Relaxed structures: Ti3N

Films of Ti3N with (10-10) faces were cut to different thicknesses. Each has the bulk's composition, and bare surfaces. The in-plane lattice was held at the bulk's, and all atoms relaxed.

The (10-10) surface of Ti3N (R-3c), 4.4 Å film, relaxed in r2SCAN:
24
Lattice="14.4808 0 0 0 5.1319 0 0 0 16.0373" pbc="T T F"
N 9.542 2.332 6.539
N 2.301 2.799 6.539
Ti 10.961 1.027 6.627
Ti 1.171 1.306 6.552
Ti 8.411 3.826 6.552
Ti 3.72 4.105 6.627
Ti 5.931 1.037 6.716
Ti 13.171 4.094 6.716
Ti 3.5 1.673 7.911
Ti 10.74 3.459 7.911
N 4.827 0 8.019
N 12.067 0 8.019
Ti 8.447 1.419 8.019
Ti 1.207 3.713 8.019
Ti 13.394 1.673 8.126
Ti 6.154 3.459 8.126
Ti 10.963 1.037 9.321
Ti 3.723 4.094 9.321
Ti 5.934 1.027 9.411
Ti 13.174 4.105 9.411
Ti 1.242 1.306 9.485
N 7.352 2.332 9.498
N 0.112 2.799 9.498
Ti 8.483 3.826 9.485

The (10-10) surface of Ti3N (R-3c), 4.4 Å film, relaxed in PBEsol:
24
Lattice="14.3815 0 0 0 5.0863 0 0 0 16.0373" pbc="T T F"
N 9.48 2.307 6.539
N 2.289 2.779 6.539
Ti 10.901 1.017 6.625
Ti 1.155 1.289 6.577
Ti 8.346 3.797 6.577
Ti 3.71 4.069 6.625
Ti 5.894 1.041 6.73
Ti 13.085 4.045 6.73
Ti 3.469 1.645 7.901
Ti 10.659 3.441 7.901
N 4.794 0 8.019
N 11.985 0 8.019
Ti 8.389 1.402 8.019
Ti 1.198 3.684 8.019
Ti 13.31 1.645 8.137
Ti 6.119 3.441 8.137
Ti 10.884 1.041 9.308
Ti 3.693 4.045 9.308
Ti 5.878 1.017 9.412
Ti 13.069 4.069 9.412
Ti 1.241 1.289 9.461
N 7.299 2.307 9.498
N 0.108 2.779 9.498
Ti 8.432 3.797 9.461

The (10-10) surface of Ti3N (R-3c), 5.9 Å film, relaxed in r2SCAN:
32
Lattice="14.4808 0 0 0 5.1319 0 0 0 17.5056" pbc="T T F"
Ti 6.023 0.949 6.626
Ti 10.898 1.214 6.579
Ti 3.658 3.918 6.579
Ti 13.264 4.183 6.626
Ti 1.149 1.023 6.714
N 2.336 2.526 6.661
N 9.576 2.606 6.661
Ti 8.389 4.109 6.714
N 12.101 0.186 7.826
N 4.861 4.946 7.826
Ti 3.625 1.48 7.887
Ti 10.865 3.652 7.887
Ti 8.415 1.658 8.042
Ti 1.175 3.474 8.042
Ti 13.308 1.846 8.126
Ti 6.067 3.286 8.126
Ti 6 0.72 9.379
Ti 13.241 4.412 9.379
Ti 10.893 0.908 9.464
Ti 3.652 4.224 9.464
Ti 1.202 1.086 9.619
Ti 8.443 4.046 9.619
N 7.207 2.38 9.679
N 14.447 2.752 9.679
N 2.491 0.04 10.845
Ti 3.678 1.543 10.792
Ti 10.919 3.589 10.792
N 9.732 5.092 10.845
Ti 8.41 1.352 10.926
Ti 13.284 1.617 10.88
Ti 6.044 3.515 10.88
Ti 1.169 3.78 10.926

The (10-10) surface of Ti3N (R-3c), 5.9 Å film, relaxed in PBEsol:
32
Lattice="14.3815 0 0 0 5.0863 0 0 0 17.5056" pbc="T T F"
Ti 5.99 0.918 6.648
Ti 10.832 1.208 6.586
Ti 3.641 3.878 6.586
Ti 13.181 4.169 6.648
N 2.318 2.5 6.663
N 9.509 2.587 6.663
Ti 1.117 1.009 6.756
Ti 8.308 4.077 6.756
N 12.015 0.204 7.846
N 4.824 4.882 7.846
Ti 3.589 1.447 7.886
Ti 10.78 3.639 7.886
Ti 8.371 1.636 8.056
Ti 13.205 1.861 8.136
Ti 6.014 3.225 8.136
Ti 1.18 3.45 8.056
Ti 5.97 0.682 9.37
Ti 10.804 0.907 9.45
Ti 3.614 4.179 9.45
Ti 13.161 4.404 9.37
Ti 1.205 1.096 9.62
Ti 8.396 3.991 9.62
N 7.16 2.339 9.659
N 14.351 2.747 9.659
Ti 3.677 1.534 10.749
Ti 10.867 3.552 10.749
N 2.476 0.043 10.843
N 9.666 5.043 10.843
Ti 8.344 1.335 10.919
Ti 13.185 1.626 10.858
Ti 5.995 3.461 10.858
Ti 1.153 3.752 10.919

The (10-10) surface of Ti3N (R-3c), 7.3 Å film, relaxed in r2SCAN:
40
Lattice="14.4808 0 0 0 5.1319 0 0 0 18.9739" pbc="T T F"
Ti 1.327 1.087 6.52
Ti 8.568 4.045 6.52
Ti 10.866 1 6.647
Ti 5.923 1.086 6.626
Ti 13.163 4.046 6.626
Ti 3.626 4.132 6.647
N 9.548 2.451 6.678
N 2.307 2.681 6.678
N 4.832 0.028 7.914
N 12.072 5.104 7.914
Ti 8.328 1.591 7.981
Ti 13.353 1.627 8.044
Ti 3.628 1.719 7.979
Ti 10.868 3.413 7.979
Ti 1.087 3.541 7.981
Ti 6.112 3.505 8.044
Ti 5.989 0.974 9.406
Ti 13.229 4.158 9.406
Ti 10.861 0.709 9.487
N 0 2.566 9.487
N 7.24 2.566 9.487
Ti 3.62 4.423 9.487
Ti 1.251 0.974 9.568
Ti 8.492 4.158 9.568
Ti 8.368 1.627 10.93
Ti 1.128 3.505 10.93
Ti 13.393 1.591 10.992
Ti 3.613 1.719 10.995
Ti 10.853 3.413 10.995
Ti 6.153 3.541 10.992
N 2.409 0.028 11.06
N 9.649 5.104 11.06
Ti 10.855 1 12.327
Ti 1.318 1.086 12.348
N 12.174 2.451 12.296
N 4.933 2.681 12.296
Ti 8.558 4.046 12.348
Ti 3.614 4.132 12.327
Ti 5.913 1.087 12.454
Ti 13.153 4.045 12.454

The (10-10) surface of Ti3N (R-3c), 7.3 Å film, relaxed in PBEsol:
40
Lattice="14.3815 0 0 0 5.0863 0 0 0 18.9739" pbc="T T F"
Ti 1.32 1.062 6.565
Ti 8.51 4.024 6.565
Ti 10.795 0.974 6.668
Ti 5.879 1.079 6.651
N 9.484 2.424 6.67
N 2.293 2.662 6.67
Ti 13.069 4.007 6.651
Ti 3.605 4.112 6.668
N 4.798 0.029 7.948
N 11.989 5.058 7.948
Ti 8.274 1.584 7.998
Ti 3.597 1.705 7.976
Ti 10.788 3.381 7.976
Ti 1.083 3.502 7.998
Ti 13.261 1.607 8.054
Ti 6.07 3.48 8.054
Ti 5.936 0.968 9.423
Ti 13.127 4.118 9.423
Ti 10.786 0.713 9.487
N 0 2.543 9.487
N 7.191 2.543 9.487
Ti 3.595 4.374 9.487
Ti 1.254 0.968 9.551
Ti 8.445 4.118 9.551
Ti 8.312 1.607 10.92
Ti 1.121 3.48 10.92
N 2.392 0.029 11.026
Ti 13.298 1.584 10.976
Ti 3.593 1.705 10.998
Ti 10.784 3.381 10.998
Ti 6.108 3.502 10.976
N 9.583 5.058 11.026
Ti 10.777 0.974 12.306
Ti 1.312 1.079 12.322
N 12.088 2.424 12.304
N 4.897 2.662 12.304
Ti 8.503 4.007 12.322
Ti 3.586 4.112 12.306
Ti 5.871 1.062 12.409
Ti 13.062 4.024 12.409
